Relaxed structures: Fm-3m NaBr(100) on Pbam PbZrO3(001)

4 cells of NaBr(100) on 1 of PbZrO3(001), with [001] along [100]; the film is strained by +0.2% and −0.2% in the plane and +0.2% along its normal. The learned potential PET-MAD placed the film on the substrate, for up to three pairs of terminations. DFT then relaxed up to 6 Å on each side of the interface, with the rest of the substrate held and the rest of the film rigid, and the same atoms of each slab alone.

The interface (28 Br, 28 Na, 72 O, 24 Pb and 24 Zr atoms), relaxed in r2SCAN+rVV10:
176
Lattice="5.8805 0 0 0 11.8044 0 0 0 57.6" pbc="T T F"
Pb 0.816 1.592 7.196
Pb 3.758 4.315 7.195
Pb 1.85 7.668 7.538
O 4.185 7.847 7.5
O 1.24 9.854 7.499
Pb 4.792 10.034 7.532
O 4.606 2.264 7.662
O 1.671 3.641 7.662
O 0.28 0.316 9.089
O 3.228 5.578 9.094
O 0.258 6.092 9.331
O 3.192 11.617 9.327
Zr 4.489 7.271 9.465
Zr 1.544 10.436 9.464
Zr 4.364 1.495 9.599
Zr 1.427 4.406 9.599
O 2.529 8.52 9.605
O 5.467 9.186 9.604
O 2.973 2.888 10.106
O 0.034 3.013 10.103
O 4.12 7.146 11.529
O 1.182 10.557 11.528
O 4.71 1.018 11.608
Pb 1.242 1.542 11.586
Pb 4.179 4.365 11.587
O 1.774 4.884 11.609
Pb 1.685 7.46 11.597
Pb 4.629 10.252 11.599
O 0.182 2.816 13.37
O 3.122 3.086 13.37
O 2.759 8.718 13.37
O 5.699 8.989 13.37
Zr 4.36 1.469 13.636
Zr 1.42 4.433 13.636
Zr 4.46 7.371 13.636
Zr 1.52 10.335 13.636
O 2.94 0 13.816
O 0 5.902 13.816
O 0 0 14.023
O 2.94 5.902 14.023
Pb 1.189 1.45 15.681
O 4.562 1.858 15.681
O 1.622 4.045 15.681
Pb 4.129 4.452 15.681
Pb 1.752 7.352 15.681
O 4.259 7.76 15.681
O 1.319 9.947 15.681
Pb 4.692 10.354 15.681
O 0 0 17.339
O 2.94 5.902 17.339
O 2.94 0 17.546
O 0 5.902 17.546
Zr 4.36 1.469 17.726
Zr 1.42 4.433 17.726
Zr 4.46 7.371 17.726
Zr 1.52 10.335 17.726
O 0.182 2.816 17.991
O 3.122 3.086 17.991
O 2.759 8.718 17.991
O 5.699 8.989 17.991
O 4.705 1.11 19.777
Pb 1.231 1.52 19.777
Pb 4.172 4.382 19.777
O 1.764 4.792 19.777
O 4.116 7.013 19.777
Pb 1.709 7.422 19.777
Pb 4.649 10.284 19.777
O 1.176 10.694 19.777
O 0.182 2.816 21.563
O 3.122 3.086 21.563
O 2.759 8.718 21.563
O 5.699 8.989 21.563
Zr 4.36 1.469 21.828
Zr 1.42 4.433 21.828
Zr 4.46 7.371 21.828
Zr 1.52 10.335 21.828
O 2.94 0 22.009
O 0 5.902 22.009
O 0 0 22.216
O 2.94 5.902 22.216
Pb 1.189 1.45 23.874
O 4.562 1.858 23.874
O 1.622 4.045 23.874
Pb 4.129 4.452 23.874
Pb 1.752 7.352 23.874
O 4.259 7.76 23.874
O 1.319 9.947 23.874
Pb 4.692 10.354 23.874
O 0 0 25.532
O 2.94 5.902 25.532
O 2.938 -0.001 25.73
O 5.878 5.903 25.729
Zr 4.365 1.463 25.916
Zr 1.424 4.44 25.915
Zr 4.455 7.371 25.906
Zr 1.514 10.335 25.906
O 0.155 2.846 26.238
O 3.095 3.056 26.239
O 2.76 8.726 26.167
O 5.7 8.981 26.167
O 4.668 1.065 27.965
O 1.727 4.836 27.965
O 4.14 7.104 27.987
Pb 1.651 7.479 28.012
Pb 4.591 10.227 28.012
O 1.2 10.603 27.987
Pb 1.29 1.599 28.057
Pb 4.23 4.303 28.058
O 2.995 2.926 29.666
O 0.056 2.974 29.666
Zr 4.42 1.397 29.939
Zr 1.48 4.505 29.94
O 2.685 8.661 29.889
O 5.625 9.045 29.889
Zr 4.407 7.316 29.973
Zr 1.466 10.39 29.973
O 0.163 6.069 30.109
O 3.104 11.636 30.108
O 0.146 0.144 30.37
O 3.086 5.758 30.37
Na 1.532 7.281 31.838
Na 4.472 10.424 31.834
Na 1.263 1.239 32.347
Na 4.205 4.662 32.345
Br 4.212 1.67 32.727
Br 1.272 4.231 32.727
Br 4.459 7.569 32.773
Br 1.519 10.136 32.773
Br 1.366 1.452 35.539
Br 4.306 4.447 35.539
Br 1.408 7.34 35.603
Br 4.348 10.362 35.604
Na 4.31 1.474 35.672
Na 1.37 4.425 35.672
Na 4.343 7.42 35.683
Na 1.403 10.283 35.683
Na 1.388 1.474 38.568
Br 4.328 1.474 38.568
Br 1.388 4.425 38.568
Na 4.328 4.425 38.568
Na 1.388 7.376 38.568
Br 4.328 7.376 38.568
Br 1.388 10.327 38.568
Na 4.328 10.327 38.568
Br 1.388 1.474 41.52
Na 4.328 1.474 41.52
Na 1.388 4.425 41.52
Br 4.328 4.425 41.52
Br 1.388 7.376 41.52
Na 4.328 7.376 41.52
Na 1.388 10.327 41.52
Br 4.328 10.327 41.52
Na 1.388 1.474 44.471
Br 4.328 1.474 44.471
Br 1.388 4.425 44.471
Na 4.328 4.425 44.471
Na 1.388 7.376 44.471
Br 4.328 7.376 44.471
Br 1.388 10.327 44.471
Na 4.328 10.327 44.471
Br 1.391 1.473 47.406
Na 4.339 1.479 47.442
Na 1.399 4.43 47.442
Br 4.331 4.424 47.406
Br 1.391 7.375 47.406
Na 4.339 7.381 47.442
Na 1.399 10.332 47.442
Br 4.331 10.326 47.406
Na 1.393 1.474 50.305
Na 4.333 4.425 50.305
Na 1.393 7.376 50.305
Na 4.333 10.327 50.305
Br 4.332 1.471 50.435
Br 1.392 4.422 50.435
Br 4.332 7.373 50.435
Br 1.392 10.325 50.435

The strained slab of Fm-3m NaBr(100) alone (28 Br and 28 Na atoms), relaxed in r2SCAN+rVV10:
56
Lattice="5.8805 0 0 0 11.8044 0 0 0 32" pbc="T T F"
Br 4.339 1.471 7.089
Br 1.403 4.422 7.089
Br 4.34 7.37 7.087
Br 1.396 10.322 7.086
Na 1.398 1.471 7.22
Na 4.349 4.42 7.221
Na 1.399 7.373 7.215
Na 4.351 10.319 7.222
Br 1.393 1.467 10.111
Na 4.33 1.468 10.068
Na 1.403 4.425 10.073
Br 4.337 4.42 10.111
Br 1.397 7.376 10.111
Na 4.337 7.371 10.071
Na 1.393 10.322 10.068
Br 4.333 10.323 10.111
Na 1.39 1.471 13.047
Br 4.33 1.471 13.047
Br 1.39 4.422 13.047
Na 4.33 4.422 13.047
Na 1.39 7.373 13.047
Br 4.33 7.373 13.047
Br 1.39 10.324 13.047
Na 4.33 10.324 13.047
Br 1.39 1.471 15.999
Na 4.33 1.471 15.999
Na 1.39 4.422 15.999
Br 4.33 4.422 15.999
Br 1.39 7.373 15.999
Na 4.33 7.373 15.999
Na 1.39 10.324 15.999
Br 4.33 10.324 15.999
Na 1.39 1.471 18.95
Br 4.33 1.471 18.95
Br 1.39 4.422 18.95
Na 4.33 4.422 18.95
Na 1.39 7.373 18.95
Br 4.33 7.373 18.95
Br 1.39 10.324 18.95
Na 4.33 10.324 18.95
Br 1.393 1.47 21.885
Na 4.342 1.476 21.921
Na 1.401 4.427 21.921
Br 4.333 4.421 21.885
Br 1.393 7.372 21.885
Na 4.342 7.378 21.921
Na 1.401 10.329 21.921
Br 4.333 10.323 21.885
Na 1.395 1.471 24.784
Na 4.335 4.422 24.784
Na 1.395 7.373 24.784
Na 4.335 10.324 24.784
Br 4.335 1.468 24.914
Br 1.395 4.419 24.914
Br 4.335 7.37 24.914
Br 1.395 10.322 24.914

The interface (28 Br, 28 Na, 72 O, 24 Pb and 24 Zr atoms), relaxed in r2SCAN+rVV10:
176
Lattice="5.8805 0 0 0 11.8044 0 0 0 56" pbc="T T F"
Pb 1.123 1.361 6.509
Pb 4.069 4.543 6.517
Pb 1.805 7.257 6.525
Pb 4.75 10.448 6.524
O 4.814 0.945 6.648
O 1.878 4.953 6.649
O 1.06 10.867 6.65
O 3.997 6.843 6.65
O 0.334 2.697 8.329
O 3.272 3.201 8.328
O 2.614 8.608 8.329
O 5.556 9.095 8.324
Zr 4.384 1.483 8.615
Zr 1.443 4.419 8.615
Zr 4.435 7.383 8.614
Zr 1.496 10.324 8.615
O 5.875 5.896 8.683
O 2.944 11.802 8.685
O 2.935 5.903 9.153
O 5.878 11.8 9.154
Pb 1.174 1.439 10.689
O 4.551 1.85 10.677
O 1.608 4.05 10.678
Pb 4.113 4.468 10.69
Pb 1.763 7.347 10.691
O 4.275 7.749 10.677
O 1.337 9.956 10.678
Pb 4.701 10.369 10.692
O 0 0 12.341
O 2.94 5.902 12.341
O 2.94 0 12.548
O 0 5.902 12.548
Zr 4.36 1.469 12.729
Zr 1.42 4.433 12.729
Zr 4.46 7.371 12.729
Zr 1.52 10.335 12.729
O 0.182 2.816 12.994
O 3.122 3.086 12.994
O 2.759 8.718 12.994
O 5.699 8.989 12.994
O 4.705 1.11 14.78
Pb 1.231 1.52 14.78
Pb 4.172 4.382 14.78
O 1.764 4.792 14.78
O 4.116 7.013 14.78
Pb 1.709 7.422 14.78
Pb 4.649 10.284 14.78
O 1.176 10.694 14.78
O 0.182 2.816 16.566
O 3.122 3.086 16.566
O 2.759 8.718 16.566
O 5.699 8.989 16.566
Zr 4.36 1.469 16.831
Zr 1.42 4.433 16.831
Zr 4.46 7.371 16.831
Zr 1.52 10.335 16.831
O 2.94 0 17.012
O 0 5.902 17.012
O 0 0 17.219
O 2.94 5.902 17.219
Pb 1.189 1.45 18.877
O 4.562 1.858 18.877
O 1.622 4.045 18.877
Pb 4.129 4.452 18.877
Pb 1.752 7.352 18.877
O 4.259 7.76 18.877
O 1.319 9.947 18.877
Pb 4.692 10.354 18.877
O 0 0 20.534
O 2.94 5.902 20.534
O 2.94 0 20.741
O 0 5.902 20.741
Zr 4.36 1.469 20.922
Zr 1.42 4.433 20.922
Zr 4.46 7.371 20.922
Zr 1.52 10.335 20.922
O 0.182 2.816 21.187
O 3.122 3.086 21.187
O 2.759 8.718 21.187
O 5.699 8.989 21.187
O 4.705 1.11 22.973
Pb 1.231 1.52 22.973
Pb 4.172 4.382 22.973
O 1.764 4.792 22.973
O 4.116 7.013 22.973
Pb 1.709 7.422 22.973
Pb 4.649 10.284 22.973
O 1.176 10.694 22.973
O 2.803 8.755 24.712
O 5.745 8.95 24.716
O 0.2 2.801 24.776
O 3.14 3.101 24.779
Zr 4.359 1.454 25.012
Zr 1.418 4.449 25.012
Zr 4.443 7.397 25.014
Zr 1.504 10.311 25.014
O 2.891 0.042 25.189
O 5.828 5.86 25.193
O 5.88 0.004 25.439
O 2.935 5.9 25.442
Pb 1.242 1.369 27.004
Pb 4.186 4.535 27.004
O 4.494 1.82 27.078
O 1.545 4.078 27.077
O 4.354 7.714 27.079
O 1.427 9.997 27.08
Pb 1.683 7.298 27.288
Pb 4.622 10.408 27.291
O 0.108 0.092 28.795
O 3.04 5.813 28.789
O 0.145 6.046 28.987
O 3.096 11.652 28.998
Zr 4.371 1.557 29.059
Zr 1.429 4.346 29.057
Zr 4.469 7.414 29.058
Zr 1.531 10.292 29.059
O 2.692 8.602 29.288
O 5.632 9.104 29.276
O 2.878 2.887 29.402
O 5.82 3.012 29.409
Na 1.489 1.692 31.159
Na 4.436 4.21 31.168
Na 1.534 7.525 31.236
Na 4.46 10.195 31.196
Br 4.459 7.226 31.85
Br 4.468 1.268 31.872
Br 1.535 4.638 31.869
Br 1.506 10.486 31.851
Br 1.517 1.503 34.662
Br 4.459 4.405 34.661
Br 1.517 7.412 34.658
Br 4.455 10.3 34.664
Na 4.457 1.46 34.776
Na 1.518 4.446 34.775
Na 4.458 7.359 34.777
Na 1.515 10.355 34.777
Na 1.517 1.478 37.661
Br 4.457 1.478 37.661
Br 1.517 4.43 37.661
Na 4.457 4.43 37.661
Na 1.517 7.381 37.661
Br 4.457 7.381 37.661
Br 1.517 10.332 37.661
Na 4.457 10.332 37.661
Br 1.517 1.478 40.613
Na 4.457 1.478 40.613
Na 1.517 4.43 40.613
Br 4.457 4.43 40.613
Br 1.517 7.381 40.613
Na 4.457 7.381 40.613
Na 1.517 10.332 40.613
Br 4.457 10.332 40.613
Na 1.517 1.478 43.565
Br 4.457 1.478 43.565
Br 1.517 4.43 43.565
Na 4.457 4.43 43.565
Na 1.517 7.381 43.565
Br 4.457 7.381 43.565
Br 1.517 10.332 43.565
Na 4.457 10.332 43.565
Br 1.52 1.478 46.5
Na 4.469 1.483 46.535
Na 1.528 4.434 46.535
Br 4.46 4.429 46.5
Br 1.52 7.38 46.5
Na 4.469 7.386 46.535
Na 1.528 10.337 46.535
Br 4.46 10.331 46.5
Na 1.522 1.478 49.398
Na 4.462 4.43 49.398
Na 1.522 7.381 49.398
Na 4.462 10.332 49.398
Br 4.462 1.476 49.529
Br 1.521 4.427 49.529
Br 4.462 7.378 49.529
Br 1.521 10.329 49.529

The slab of Pbam PbZrO3(001) alone (72 O, 24 Pb and 24 Zr atoms), relaxed in r2SCAN+rVV10:
120
Lattice="5.8805 0 0 0 11.8044 0 0 0 36" pbc="T T F"
Pb 1.123 1.361 6.555
Pb 4.069 4.543 6.563
Pb 1.805 7.257 6.571
Pb 4.75 10.448 6.57
O 4.814 0.945 6.694
O 1.878 4.953 6.695
O 3.997 6.843 6.696
O 1.06 10.867 6.696
O 0.334 2.697 8.376
O 3.272 3.201 8.374
O 2.614 8.608 8.376
O 5.556 9.095 8.37
Zr 4.384 1.483 8.661
Zr 1.443 4.419 8.661
O 5.875 5.896 8.729
Zr 4.435 7.383 8.66
Zr 1.496 10.324 8.661
O 2.944 11.802 8.731
O 2.935 5.903 9.199
O 5.878 11.8 9.2
Pb 1.174 1.439 10.735
O 4.551 1.85 10.723
O 1.608 4.05 10.723
Pb 4.113 4.468 10.736
Pb 1.763 7.347 10.738
O 4.275 7.749 10.723
O 1.337 9.956 10.723
Pb 4.701 10.369 10.738
O 0 0 12.387
O 2.94 5.902 12.387
O 2.94 0 12.594
O 0 5.902 12.594
Zr 4.36 1.469 12.775
Zr 1.42 4.433 12.775
Zr 4.46 7.371 12.775
Zr 1.52 10.335 12.775
O 0.182 2.816 13.04
O 3.122 3.086 13.04
O 2.759 8.718 13.04
O 5.699 8.989 13.04
O 4.705 1.11 14.826
Pb 1.231 1.52 14.826
Pb 4.172 4.382 14.826
O 1.764 4.792 14.826
O 4.116 7.013 14.826
Pb 1.709 7.422 14.826
Pb 4.649 10.284 14.826
O 1.176 10.694 14.826
O 0.182 2.816 16.612
O 3.122 3.086 16.612
O 2.759 8.718 16.612
O 5.699 8.989 16.612
Zr 4.36 1.469 16.877
Zr 1.42 4.433 16.877
Zr 4.46 7.371 16.877
Zr 1.52 10.335 16.877
O 2.94 0 17.058
O 0 5.902 17.058
O 0 0 17.265
O 2.94 5.902 17.265
Pb 1.189 1.45 18.923
O 4.562 1.858 18.923
O 1.622 4.045 18.923
Pb 4.129 4.452 18.923
Pb 1.752 7.352 18.923
O 4.259 7.76 18.923
O 1.319 9.947 18.923
Pb 4.692 10.354 18.923
O 0 0 20.58
O 2.94 5.902 20.58
O 2.94 0 20.787
O 0 5.902 20.787
Zr 4.36 1.469 20.968
Zr 1.42 4.433 20.968
Zr 4.46 7.371 20.968
Zr 1.52 10.335 20.968
O 0.182 2.816 21.233
O 3.122 3.086 21.233
O 2.759 8.718 21.233
O 5.699 8.989 21.233
O 4.705 1.11 23.019
Pb 1.231 1.52 23.019
Pb 4.172 4.382 23.019
O 1.764 4.792 23.019
O 4.116 7.013 23.019
Pb 1.709 7.422 23.019
Pb 4.649 10.284 23.019
O 1.176 10.694 23.019
O 2.817 8.767 24.749
O 0.191 2.802 24.807
O 3.13 3.097 24.806
O 5.757 8.938 24.75
Zr 4.359 1.46 25.05
Zr 1.419 4.442 25.051
Zr 4.438 7.398 25.051
Zr 1.498 10.308 25.051
O 2.881 0.052 25.222
O 5.817 5.846 25.221
O 2.924 5.907 25.513
O 5.866 11.798 25.515
Pb 1.257 1.304 27.103
O 4.45 1.828 27.129
O 1.506 4.072 27.129
Pb 4.2 4.601 27.103
O 4.454 7.655 27.132
O 1.516 10.046 27.131
Pb 1.625 7.242 27.438
Pb 4.567 10.464 27.43
O 0.054 0.028 28.817
O 2.992 5.869 28.819
Zr 4.358 1.623 29.072
Zr 1.419 4.276 29.072
O 0.106 5.965 29.066
Zr 4.496 7.436 29.062
Zr 1.557 10.269 29.061
O 3.048 11.737 29.065
O 2.853 8.706 29.315
O 5.796 8.993 29.313
O 0.02 2.901 29.45
O 2.959 2.995 29.45

The interface (28 Br, 28 Na, 72 O, 24 Pb and 24 Zr atoms), relaxed in r2SCAN+rVV10:
176
Lattice="5.8805 0 0 0 11.8044 0 0 0 57.6" pbc="T T F"
O 5.832 8.959 7.148
O 0.055 2.835 7.16
O 2.994 3.064 7.161
O 2.888 8.742 7.158
O 2.938 0.002 7.434
O 5.872 5.895 7.44
Zr 4.312 1.585 7.462
Zr 1.372 4.317 7.463
Zr 4.505 7.492 7.461
Zr 1.564 10.216 7.464
O 2.937 5.903 7.745
O 0.001 11.802 7.744
Pb 1.255 1.322 9.26
Pb 4.201 4.589 9.257
Pb 1.68 7.224 9.269
Pb 4.617 10.495 9.275
O 4.401 1.775 9.401
O 1.453 4.12 9.402
O 4.426 7.681 9.402
O 1.484 10.019 9.403
O 0.002 0 10.999
O 2.937 5.905 10.996
O 5.878 5.901 11.338
O 2.945 11.802 11.335
Zr 4.368 1.481 11.478
Zr 1.427 4.426 11.477
Zr 4.452 7.381 11.477
Zr 1.513 10.328 11.478
O 0.182 2.816 11.734
O 3.122 3.086 11.734
O 2.759 8.718 11.734
O 5.699 8.989 11.734
O 4.705 1.11 13.52
Pb 1.231 1.52 13.52
Pb 4.172 4.382 13.52
O 1.764 4.792 13.52
O 4.116 7.013 13.52
Pb 1.709 7.422 13.52
Pb 4.649 10.284 13.52
O 1.176 10.694 13.52
O 0.182 2.816 15.306
O 3.122 3.086 15.306
O 2.759 8.718 15.306
O 5.699 8.989 15.306
Zr 4.36 1.469 15.572
Zr 1.42 4.433 15.572
Zr 4.46 7.371 15.572
Zr 1.52 10.335 15.572
O 2.94 0 15.752
O 0 5.902 15.752
O 0 0 15.959
O 2.94 5.902 15.959
Pb 1.189 1.45 17.617
O 4.562 1.858 17.617
O 1.622 4.045 17.617
Pb 4.129 4.452 17.617
Pb 1.752 7.352 17.617
O 4.259 7.76 17.617
O 1.319 9.947 17.617
Pb 4.692 10.354 17.617
O 0 0 19.275
O 2.94 5.902 19.275
O 2.94 0 19.482
O 0 5.902 19.482
Zr 4.36 1.469 19.662
Zr 1.42 4.433 19.662
Zr 4.46 7.371 19.662
Zr 1.52 10.335 19.662
O 0.182 2.816 19.927
O 3.122 3.086 19.927
O 2.759 8.718 19.927
O 5.699 8.989 19.927
O 4.705 1.11 21.713
Pb 1.231 1.52 21.713
Pb 4.172 4.382 21.713
O 1.764 4.792 21.713
O 4.116 7.013 21.713
Pb 1.709 7.422 21.713
Pb 4.649 10.284 21.713
O 1.176 10.694 21.713
O 0.182 2.816 23.499
O 3.122 3.086 23.499
O 2.759 8.718 23.499
O 5.699 8.989 23.499
Zr 4.36 1.469 23.765
Zr 1.42 4.433 23.765
Zr 4.46 7.371 23.765
Zr 1.52 10.335 23.765
O 2.94 0 23.945
O 0 5.902 23.945
O 0 0 24.152
O 2.94 5.902 24.152
Pb 1.148 1.463 25.814
O 4.563 1.823 25.813
O 1.623 4.079 25.813
Pb 4.088 4.44 25.813
Pb 1.793 7.358 25.802
O 4.257 7.719 25.813
O 1.317 9.987 25.813
Pb 4.734 10.35 25.801
O 2.917 5.919 27.496
O 5.857 11.786 27.496
O 2.917 0.025 27.837
O 5.857 5.877 27.837
Zr 4.362 1.514 27.893
Zr 1.422 4.389 27.893
Zr 4.46 7.414 27.889
Zr 1.52 10.293 27.889
O 0.217 2.766 28.028
O 3.157 3.135 28.028
O 2.759 8.705 28.043
O 5.7 9.001 28.043
Pb 1.708 7.177 29.749
Pb 4.649 10.529 29.748
Pb 1.243 1.279 29.763
Pb 4.183 4.622 29.763
O 4.81 1.089 29.918
O 1.87 4.813 29.918
O 4.013 6.979 29.918
O 1.073 10.727 29.918
Na 4.432 1.437 32.365
Na 1.492 4.461 32.371
Na 4.385 7.337 32.371
Na 1.444 10.366 32.368
Br 1.482 1.505 32.813
Br 4.422 4.392 32.813
Br 1.452 7.407 32.799
Br 4.393 10.295 32.798
Br 4.407 1.465 35.602
Br 1.467 4.429 35.601
Br 4.406 7.369 35.598
Br 1.465 10.329 35.598
Na 1.466 1.476 35.717
Na 4.406 4.418 35.717
Na 1.466 7.378 35.712
Na 4.407 10.321 35.711
Br 1.466 1.472 38.603
Na 4.406 1.472 38.603
Na 1.466 4.423 38.603
Br 4.406 4.423 38.603
Br 1.466 7.374 38.603
Na 4.406 7.374 38.603
Na 1.466 10.325 38.603
Br 4.406 10.325 38.603
Na 1.466 1.472 41.555
Br 4.406 1.472 41.555
Br 1.466 4.423 41.555
Na 4.406 4.423 41.555
Na 1.466 7.374 41.555
Br 4.406 7.374 41.555
Br 1.466 10.325 41.555
Na 4.406 10.325 41.555
Br 1.466 1.472 44.506
Na 4.406 1.472 44.506
Na 1.466 4.423 44.506
Br 4.406 4.423 44.506
Br 1.466 7.374 44.506
Na 4.406 7.374 44.506
Na 1.466 10.325 44.506
Br 4.406 10.325 44.506
Br 4.409 1.471 47.441
Br 1.469 4.422 47.441
Br 4.409 7.373 47.441
Br 1.469 10.324 47.441
Na 1.477 1.477 47.477
Na 4.417 4.428 47.477
Na 1.477 7.379 47.477
Na 4.417 10.33 47.477
Na 4.411 1.472 50.34
Na 1.471 4.423 50.34
Na 4.411 7.374 50.34
Na 1.471 10.325 50.34
Br 1.47 1.469 50.47
Br 4.41 4.42 50.47
Br 1.47 7.371 50.47
Br 4.41 10.322 50.47

The slab of Pbam PbZrO3(001) alone (72 O, 24 Pb and 24 Zr atoms), relaxed in r2SCAN+rVV10:
120
Lattice="5.8805 0 0 0 11.8044 0 0 0 35.84" pbc="T T F"
O 0.055 2.835 6.513
O 2.994 3.064 6.514
O 2.888 8.742 6.51
O 5.832 8.959 6.5
O 2.938 0.002 6.787
Zr 4.312 1.585 6.814
Zr 1.372 4.317 6.816
O 5.872 5.895 6.793
Zr 4.505 7.492 6.814
Zr 1.564 10.216 6.817
O 2.937 5.903 7.097
O 0.001 11.802 7.097
Pb 1.255 1.322 8.613
Pb 4.201 4.589 8.609
Pb 1.68 7.224 8.621
Pb 4.617 10.495 8.628
O 4.401 1.775 8.754
O 1.453 4.12 8.755
O 4.426 7.681 8.755
O 1.484 10.019 8.756
O 2.937 5.905 10.348
O 0.002 0 10.351
O 5.878 5.901 10.69
O 2.945 11.802 10.688
Zr 4.368 1.481 10.831
Zr 1.427 4.426 10.829
Zr 4.452 7.381 10.83
Zr 1.513 10.328 10.83
O 0.182 2.816 11.087
O 3.122 3.086 11.087
O 2.759 8.718 11.087
O 5.699 8.989 11.087
O 4.705 1.11 12.873
Pb 1.231 1.52 12.873
Pb 4.172 4.382 12.873
O 1.764 4.792 12.873
O 4.116 7.013 12.873
Pb 1.709 7.422 12.873
Pb 4.649 10.284 12.873
O 1.176 10.694 12.873
O 0.182 2.816 14.659
O 3.122 3.086 14.659
O 2.759 8.718 14.659
O 5.699 8.989 14.659
Zr 4.36 1.469 14.924
Zr 1.42 4.433 14.924
Zr 4.46 7.371 14.924
Zr 1.52 10.335 14.924
O 2.94 0 15.105
O 0 5.902 15.105
O 0 0 15.312
O 2.94 5.902 15.312
Pb 1.189 1.45 16.97
O 4.562 1.858 16.97
O 1.622 4.045 16.97
Pb 4.129 4.452 16.97
Pb 1.752 7.352 16.97
O 4.259 7.76 16.97
O 1.319 9.947 16.97
Pb 4.692 10.354 16.97
O 0 0 18.627
O 2.94 5.902 18.627
O 2.94 0 18.834
O 0 5.902 18.834
Zr 4.36 1.469 19.015
Zr 1.42 4.433 19.015
Zr 4.46 7.371 19.015
Zr 1.52 10.335 19.015
O 0.182 2.816 19.28
O 3.122 3.086 19.28
O 2.759 8.718 19.28
O 5.699 8.989 19.28
O 4.705 1.11 21.066
Pb 1.231 1.52 21.066
Pb 4.172 4.382 21.066
O 1.764 4.792 21.066
O 4.116 7.013 21.066
Pb 1.709 7.422 21.066
Pb 4.649 10.284 21.066
O 1.176 10.694 21.066
O 0.182 2.816 22.852
O 3.122 3.086 22.852
O 2.759 8.718 22.852
O 5.699 8.989 22.852
Zr 4.36 1.469 23.117
Zr 1.42 4.433 23.117
Zr 4.46 7.371 23.117
Zr 1.52 10.335 23.117
O 2.94 0 23.298
O 0 5.902 23.298
O 0 0 23.505
O 2.94 5.902 23.505
Pb 1.171 1.446 25.149
Pb 1.769 7.347 25.146
Pb 4.709 10.362 25.148
O 4.564 1.851 25.169
O 1.619 4.051 25.17
Pb 4.112 4.458 25.151
O 4.258 7.752 25.169
O 1.322 9.955 25.169
O 2.934 5.905 26.717
O 0 11.802 26.717
Zr 4.392 1.482 27.233
Zr 1.45 4.42 27.233
O 5.867 5.889 27.193
Zr 4.428 7.384 27.232
Zr 1.491 10.323 27.233
O 2.947 11.8 27.192
O 0.352 2.686 27.5
O 3.291 3.212 27.495
O 2.595 8.595 27.502
O 5.537 9.109 27.497
O 4.825 0.956 29.192
O 1.889 4.951 29.189
O 3.995 6.857 29.191
O 1.051 10.855 29.189
Pb 1.146 1.344 29.302
Pb 4.096 4.561 29.29
Pb 1.794 7.245 29.299
Pb 4.727 10.464 29.289
